Relaxed structures: amorphous Zr58Hf42 oxynitride with 20% N

A learned potential made each cell by melting and quenching, and DFT then relaxed it at 0 K.

A cell of the glass, with its volume free (Hf14N12O50Zr20), relaxed in r2SCAN+rVV10:
96
Lattice="10.6803 0 0 0 10.6803 0 0 0 10.6803" pbc="T T T"
O 0.656 9.11 0.086
N 6.779 2.449 0.265
O 7.83 6.253 0.287
O 5.75 10.59 0.286
O 8.214 8.996 0.385
Hf 7.754 0.413 0.451
O 2.593 4.156 0.513
O 3.519 9.445 0.521
Zr 2.186 7.991 0.694
O 9.357 1.542 0.898
O 8.74 4.003 0.887
O 4.364 1.9 0.993
O 3.706 6.399 1.009
Hf 9.879 5.696 1.08
Hf 2.378 2.239 1.298
Zr 5.757 6.675 1.255
O 1.034 6.488 1.576
O 0.3 3.981 1.694
Zr 5.922 2.93 2.118
Zr 4.876 10.48 2.096
O 0.732 1.469 2.218
O 4.923 8.516 2.433
N 7.154 10.609 2.444
O 5.87 4.874 2.463
Zr 2.538 5.145 2.473
O 2.979 0.534 2.638
Zr 9.703 2.628 2.668
O 9.362 6.825 2.694
O 6.841 7.1 2.93
N 1.986 8.53 2.889
Zr 8.109 8.738 2.89
N 2.985 3.252 2.993
O 7.669 2.716 3.203
O 10.081 9.23 3.164
Hf 1.03 10.445 3.159
O 5.302 1.523 3.606
O 3.977 6.134 3.66
Hf 0.326 7.387 3.695
O 9.468 0.965 3.986
Hf 3.653 8.096 4.024
O 1.283 5.647 4.113
Zr 7.427 0.913 4.329
Zr 3.336 1.819 4.425
Hf 6.033 5.874 4.4
O 0.026 3.209 4.495
O 4.36 9.917 4.812
N 7.626 9.234 4.854
N 1.55 0.505 4.964
O 7.72 6.038 5.443
O 5.143 7.383 5.541
O 3.059 3.856 5.59
O 5.989 4.163 5.561
O 10.33 7.718 5.564
O 2.452 8.178 5.717
Zr 10.517 1.571 5.787
Hf 1.099 4.403 5.794
O 8.43 2.501 6.142
O 6.57 0.587 6.177
Hf 5.896 9.293 6.168
Hf 8.96 8.817 6.411
Zr 2.824 10.234 6.444
N 3.667 1.489 6.593
O 9.889 4.948 6.615
Zr 7.879 4.493 6.662
O 9.364 0.065 6.762
Zr 4.542 3.553 6.934
N 0.833 2.755 7.115
O 1.571 5.947 7.209
Zr 3.363 7.146 7.266
O 7.235 8.59 7.592
N 4.261 9.036 7.553
Zr 7.801 1.327 7.776
O 4.397 5.508 7.771
O 1.386 10.552 7.896
O 6.393 3.134 8.132
Hf 10.437 6.166 8.071
Hf 2.265 1.905 8.32
O 7.945 5.707 8.398
O 9.66 8.032 8.376
O 6.257 0.416 8.734
O 8.77 3.038 8.898
N 3.676 3.278 8.891
O 8.899 0.32 9.301
O 3.626 0.583 9.302
O 2.841 7.158 9.345
Zr 7.802 7.758 9.494
Zr 4.675 9.541 9.53
Zr 0.167 10.518 9.515
Zr 5.165 1.917 9.7
Hf 3.655 5.203 9.813
N 10.524 5.22 9.822
Hf 7.435 4.303 9.987
N 1.085 1.647 10.081
O 5.829 7.828 10.124
Zr 10.282 3.116 10.223
O 5.542 4.999 10.437

A cell of the glass, with its volume free (Hf14N12O50Zr20), relaxed in r2SCAN+rVV10:
96
Lattice="10.7041 0 0 0 10.7041 0 0 0 10.7041" pbc="T T T"
O 2.651 4.979 0.004
Zr 8.923 7.812 0.073
O 1.047 8.392 0.171
Hf 5.876 9.567 0.309
Hf 4.051 3.148 0.534
Hf 6.173 5.912 0.462
Zr 0.626 5.247 0.63
Zr 3.019 7.27 0.786
N 1.1 0.531 0.945
N 4.681 1.178 0.868
N 7.088 8.092 1.014
N 9.581 9.527 1.096
N 5.673 4.017 1.305
Hf 2.979 0.133 1.383
O 7.067 0.264 1.402
O 9.846 6.745 1.508
O 9.22 1.685 1.573
N 4.806 6.965 1.555
Hf 0.506 2.322 1.825
N 2.547 2.88 1.962
O 1.591 6.512 1.976
O 10.335 4.232 2.102
Zr 0.411 8.536 2.156
O 7.397 5.788 2.267
O 2.5 8.973 2.358
O 5.154 9.515 2.485
Hf 8.753 10.642 2.637
Zr 5.599 0.795 2.824
Zr 6.426 7.632 3.041
Hf 6.278 4.285 3.214
Zr 9.312 5.585 3.24
O 3.383 0.59 3.343
O 10.522 10.213 3.586
O 7.843 9.085 3.707
O 7.409 1.187 3.798
Hf 3 2.667 3.93
O 10.441 7.479 3.904
O 0.84 2.138 3.986
O 5.15 2.673 4.001
O 5.33 5.761 4.043
Hf 3.565 9.236 4.086
O 7.986 3.981 4.217
O 2.832 7.311 4.589
O 8.029 6.594 4.668
O 5.254 8.207 4.831
O 5.234 0.066 4.938
O 2.467 4.424 4.876
N 10.449 4.878 4.872
Zr 1.01 6.465 5.235
Zr 0.682 0.339 5.295
Zr 8.986 8.247 5.379
O 2.169 9.76 5.384
Hf 6.592 1.824 5.578
Zr 4.243 6.285 5.629
O 2.477 1.796 5.823
Hf 0.87 3.446 5.904
Zr 8.599 4.782 6.157
O 9.759 10.019 6.264
Zr 5.675 9.561 6.46
O 0.016 1.733 6.62
N 10.236 7.138 6.58
O 7.646 3.024 6.725
O 7.108 0.312 6.766
O 5.122 2.299 6.882
O 4.292 4.776 6.945
N 6.87 5.488 6.987
O 7.445 8.493 6.991
O 2.02 6.247 7.086
O 4.572 7.745 7.177
O 10.129 4.047 7.41
O 4.158 10.519 7.618
Hf 3.284 1.766 7.7
O 1.934 3.486 7.765
Zr 8.603 10.285 7.991
Zr 6.048 3.811 8.058
Hf 6.443 6.939 8.27
Zr 0.608 7.38 8.313
O 1.556 9.224 8.382
Zr 3.195 5.14 8.622
Zr 0.165 2.561 8.683
Hf 3.555 8.873 8.679
O 1.705 1.107 8.893
O 9.664 8.784 9.006
O 4.085 3.073 9.143
N 9.599 0.936 9.244
O 5.574 8.63 9.227
N 5.225 5.545 9.318
O 2.788 7.096 9.335
O 7.191 2.956 9.563
O 7.214 10.509 9.614
O 10.592 6.133 9.696
O 7.7 6.479 9.737
Zr 0.468 10.239 9.991
Zr 7.995 1.468 10.554
O 0.395 3.266 10.574
O 3.652 9.388 10.684

A cell of the glass, with its volume free (Hf16N14O53Zr21), relaxed in r2SCAN+rVV10:
104
Lattice="10.9066 0 0 0 10.9066 0 0 0 10.9066" pbc="T T T"
Zr 10.737 3.295 0.016
N 8.87 1.759 0.201
O 8.28 6.787 0.194
N 3.651 8.845 0.216
O 2.986 1.984 0.338
O 6.463 8.737 0.314
O 4.936 6.484 0.353
O 1.311 10.359 0.491
O 5.424 0.344 0.638
Zr 3.489 0.041 0.741
Hf 10.4 0.458 1.128
O 8.709 9.971 1.082
O 3.654 4.549 1.296
Zr 1.306 8.474 1.463
Zr 5.705 4.976 1.585
Hf 7.849 2.669 1.654
O 9.665 3.796 1.731
Zr 6.685 10.19 1.724
O 0.781 2.148 1.784
Zr 9.396 5.939 1.78
Zr 4.205 7.868 1.997
O 5.724 3.02 2.081
Hf 2.763 2.975 2.164
O 7.62 4.833 2.41
N 10.798 7.271 2.449
O 0.07 9.911 2.539
O 2.734 9.679 2.561
O 3.672 1.184 2.711
O 7.033 1.103 2.813
O 9.458 1.49 2.781
O 2.456 7.14 2.766
O 1.445 4.383 2.961
N 5.404 9.136 2.996
O 5.287 6.243 3.226
O 8.209 7.144 3.304
Hf 10.804 3.085 3.498
Hf 9.718 8.723 3.603
O 7.913 9.686 3.571
O 10.009 5.081 3.778
Hf 5.348 1.897 3.91
Hf 2.516 0.084 4.13
Zr 0.995 6.265 4.051
Zr 6.608 8.068 4.246
N 3.976 3.421 4.256
Hf 8.502 0.599 4.367
N 1.411 1.87 4.52
Zr 8.109 5.236 4.497
O 6.832 3.624 4.564
O 4.201 0.44 5.105
O 9.583 2.325 5.113
O 10.24 7.487 5.13
N 10.081 10.305 5.069
Zr 5.071 4.972 5.174
O 6.798 1.21 5.341
O 0.861 4.647 5.54
N 6.718 6.353 5.569
O 1.763 7.581 5.566
Zr 2.451 3.3 5.837
O 7.094 8.931 5.998
O 1.794 10.452 5.992
Hf 0.119 1.076 6.149
O 3.438 5.36 6.21
O 8.794 4.51 6.348
Zr 7.591 2.764 6.479
Hf 0.109 8.922 6.462
O 5.732 3.783 6.82
O 8.701 1.008 7.023
O 3.375 2.071 7.249
Zr 2.742 7.155 7.305
Zr 7.773 7.185 7.294
Zr 3.838 10.851 7.254
N 0.846 2.656 7.371
Zr 10.704 4.44 7.385
O 9.235 8.667 7.421
Hf 7.444 10.188 7.548
O 4.017 8.737 7.684
O 5.697 0.116 7.788
O 10.84 10.781 7.794
O 1.316 5.679 8.205
N 1.238 8.375 8.216
O 9.484 6.267 8.368
O 7.253 2.533 8.512
O 6.909 5.576 8.519
N 6.908 8.385 8.688
Hf 5.842 3.882 8.809
O 3.956 6.448 8.919
N 2.868 0.184 9.133
Hf 9.312 1.456 9.062
N 9.666 3.602 9.087
Zr 2.382 2.226 9.158
O 8.358 10.561 9.34
O 3.967 3.722 9.383
Hf 1.052 10.201 9.363
Zr 0.267 7.003 9.451
Zr 4.987 8.081 9.706
Hf 8.449 5.165 9.784
N 0.274 1.306 10.022
O 1.604 3.931 10.296
Zr 3.052 5.358 10.416
O 10.487 8.687 10.413
Hf 8.303 8.782 10.351
O 6.907 4.144 10.812
O 10.301 5.433 10.863
O 1.692 6.84 10.903

A cell of the glass, with its volume free (Hf14N12O50Zr20), relaxed in r2SCAN+rVV10:
96
Lattice="10.606 0 0 0 10.606 0 0 0 10.606" pbc="T T T"
Zr 1.225 5.15 0.055
N 1.32 0.318 0.181
O 5.272 4.183 0.186
N 6.652 9.534 0.319
O 2.64 3.723 0.413
Zr 8.713 5.844 0.425
O 6.532 1.714 0.732
Hf 2.78 1.688 0.841
Zr 0.012 9.168 0.807
O 7.808 4.07 1.007
O 6.998 6.821 1.015
Zr 4.572 5.934 1.121
N 10.345 7.06 1.084
O 3.867 10.578 1.159
O 9.424 1.834 1.306
Hf 7.909 0.206 1.432
O 2.563 6.14 1.531
O 0.114 4.632 1.723
O 4.394 2.452 2.146
O 1.633 8.725 2.079
Zr 6.267 3.328 2.164
O 4.843 7.713 2.218
N 9.19 9.531 2.431
O 1.658 2.203 2.504
Zr 3.536 9.212 2.577
Hf 10.369 2.837 2.698
Zr 0.913 6.749 2.657
O 5.404 5.088 2.797
Zr 6.996 8 2.799
O 6.46 10.046 2.844
O 7.179 2.066 3.556
O 8.338 6.647 3.6
N 3.856 0.163 3.928
Hf 3.334 2.389 3.853
O 9.183 3.928 3.99
O 9.914 1.356 4.054
O 0.088 7.939 4.19
O 3.179 4.414 4.284
Zr 6.013 0.541 4.529
O 0.749 5.623 4.514
O 5.914 7.569 4.534
O 2.96 8.063 4.465
Zr 9.814 9.815 4.493
Zr 4.381 6.045 4.658
O 7.826 9.511 4.975
O 1.825 2.441 5.102
Zr 9.265 5.698 5.055
O 4.773 2.185 5.221
O 1.219 10.209 5.211
Hf 8.604 2.422 5.352
O 5.727 5.028 5.569
Hf 3.256 9.857 5.641
Hf 1.287 7.512 5.796
Zr 1.857 4.341 6.006
O 5.259 9.802 6.11
N 6.953 1.489 6.244
Hf 6.792 8.348 6.221
O 9.438 0.681 6.318
Hf 0.807 1.3 6.395
O 8.264 4.25 6.419
N 3.038 6.184 6.379
N 10.603 3.24 6.557
O 8.099 6.777 6.565
O 10.281 8.616 6.609
O 0.163 6.084 6.916
O 2.954 0.669 7.063
Hf 4.898 1.944 7.241
Hf 6.658 5.219 7.262
O 2.415 8.604 7.263
O 3.039 3.363 7.367
O 5.661 7.095 7.584
Hf 7.907 0.58 7.812
O 7.466 9.181 7.988
N 5.534 3.727 8.171
Hf 9.7 4.037 8.195
Zr 3.639 7.156 8.172
O 0.607 0.702 8.295
Zr 9.945 7.581 8.254
N 6.203 1.205 8.728
N 8.716 2.29 8.788
Zr 2.217 10.25 8.94
O 7.85 4.905 9.05
O 4.16 9.29 9.134
O 2.673 5.634 9.192
Hf 3.692 3.74 9.25
O 10.268 5.711 9.402
O 0.738 8.577 9.38
N 3.617 1.645 9.521
O 8.471 7.431 9.634
Zr 6.903 3.07 9.705
O 0.46 3.38 9.657
Zr 6.565 8.017 9.699
Zr 10.302 1.482 10.021
O 4.843 6.88 9.97
Zr 5.207 0.198 10.183
O 9.164 10.373 10.358

A cell of the glass, with its volume free (Hf14N12O50Zr20), relaxed in r2SCAN+rVV10:
96
Lattice="10.8028 0 0 0 10.8028 0 0 0 10.8028" pbc="T T T"
O 6.032 9.752 0.116
O 3.636 3.972 0.225
O 9.312 5.399 0.358
Zr 5.428 4.735 0.507
N 10.08 10.093 0.519
Zr 8.522 3.4 0.773
O 1.013 4.137 0.757
Zr 6.324 0.847 0.99
O 0.257 7.128 1.035
Hf 6.531 7.836 0.981
O 2.417 8.933 0.965
O 7.015 5.833 1.542
O 1.32 0.613 1.604
O 8.526 7.946 1.593
O 2.781 6.54 1.814
O 9.903 2.239 1.914
Zr 2.625 4.475 1.887
O 6.782 2.879 1.962
Hf 9.991 0.28 2.295
Hf 9.484 6.182 2.31
O 7.83 0.382 2.524
O 4.793 0.577 2.524
O 4.766 4.71 2.518
Zr 1.636 7.934 2.709
O 5.647 8.361 2.651
O 8.887 4.277 2.815
Zr 2.74 0.976 3.005
O 2.196 2.947 3.16
O 0.671 5.106 3.232
Zr 6.628 5.118 3.379
O 2.34 9.764 3.468
Zr 10.752 3.15 3.623
O 10.589 7.381 3.609
Zr 7.322 1.901 3.927
O 9.948 9.841 3.899
O 0.606 1.145 3.959
O 8.154 6.528 3.953
Zr 5.546 9.747 4.05
O 9.14 1.869 4.72
O 6.822 3.685 4.807
N 2.132 7.548 4.823
Hf 9.035 8.238 4.787
O 5.571 5.952 4.901
O 3.385 0.755 4.952
O 7.209 9.082 5
Zr 0.709 5.952 5.135
N 6.272 0.752 5.229
O 10.551 4.083 5.49
N 4.502 8.75 5.496
Hf 2.684 9.588 5.46
Zr 10.304 0.377 5.613
Hf 3.956 6.763 5.656
O 2.449 5.221 6.009
O 10.212 7.106 6.205
N 9.26 9.576 6.42
Hf 4.604 1.561 6.481
Zr 6.404 4.869 6.563
O 0.489 1.71 6.745
O 1.086 9.94 6.761
Zr 7.306 10.355 6.771
O 5.592 3.224 7.303
O 3.621 10.714 7.289
Zr 9.97 3.2 7.386
N 3.089 2.577 7.545
N 8.108 4.058 7.501
N 4.545 5.99 7.514
O 7.182 6.464 7.607
N 8.634 1.266 7.74
Zr 10.525 8.499 7.72
O 5.948 0.831 7.876
Hf 2.857 4.575 7.862
Hf 1.97 0.976 7.967
O 6.225 9.193 8.044
O 0.833 4.306 8.119
Hf 7.047 2.447 8.703
Hf 5.687 7.366 8.712
O 10.075 6.708 9.018
O 9.11 9.324 8.969
Zr 8.265 5.476 9.109
O 3.955 8.537 9.17
Zr 4.819 10.467 9.208
O 0.46 0.966 9.39
O 9.698 3.677 9.513
O 2.215 5.897 9.481
O 0.892 8.729 9.462
Hf 9.349 0.45 9.565
O 2.919 0.29 9.725
Hf 0.364 5.098 10.017
O 7.547 7.354 9.971
N 6.972 4.125 10.066
O 5.36 1.478 10.198
N 8.008 1.57 10.576
Zr 3.028 7.387 10.569
N 5.031 6.715 10.681
Zr 9.635 8.132 10.668
Hf 1.353 10.328 10.741
